Pt2PdSn6 (P-3m1)

The starting structure is a guess, made by putting other elements into another crystal's structure, and relaxing or resizing it with learned potentials.

Method
The geometry is from PBEsol (our DFT code, 420 eV cutoff) under symmetry constraints. Single-point runs followed with the hybrid HSE06 (our DFT code). Values from the machine-learned potential PET-OMat-S follow a separate relaxation.

Computing times, on virtual CPUs of a shared AMD EPYC server
Method | k-points | One run
PBEsol (our DFT code) | 8×8×3 | 32 s on 1 CPU
r2SCAN (VASP) | 8×8×3 | not given
v2-sregTM (VASP) | 8×8×3 | not given
HSE06 (our DFT code) | 8×8×3 | 2.1 min on 8 CPUs
PET-OMat-S | n/a | under 1 s on 1 CPU
One run is the wall time to compute the 9-atom cell from scratch, at fixed geometry with those k-points, plus any analysis of its bands, orbitals and charges, which differs between methods.

PBEsol: This metal's shear constants change too much with the k-mesh or smearing to give. HSE06 tends to make a metal's bands too wide and its moments too large, so a GGA is often nearer to measurement. The density of states is a broadened average over interpolated bands, and can be 20% or more from the value at the Fermi level itself.

Structure
{"space_group": "P-3m1 (No. 164)", "abc_angstrom": [4.539, 4.539, 11.273], "angles": [90, 90, 120], "sites": [["Pd", "1a", 0, 0, 0], ["Sn", "2c", 0, 0, 0.2479], ["Sn", "2d", 0.3333, 0.6667, 0.0835], ["Sn", "2d", 0.6667, 0.3333, 0.4171], ["Pt", "2d", 0.3333, 0.6667, 0.3354]]}

Properties
Property | PBEsol | HSE06 | PET-OMat-S
Formation energy (eV/atom) | −0.466 | n/a | −0.425
Volume per atom (Å³) | 22.35 | n/a | 23.43
Bulk modulus (GPa) | 103 | n/a | n/a
Density of states at E_F (states/eV per atom) | 0.35 | 0.28 | n/a
Highest phonon at Γ (cm⁻¹) | 153 | n/a | 139

It has no band gap in PBEsol, and the states at the Fermi level are mainly Sn p and Sn s. It has none in HSE06 either.

Stability
At 0 K, PBEsol finds no imaginary vibration at the zone centre, though PET-OMat-S finds almost no stiffness against one strain.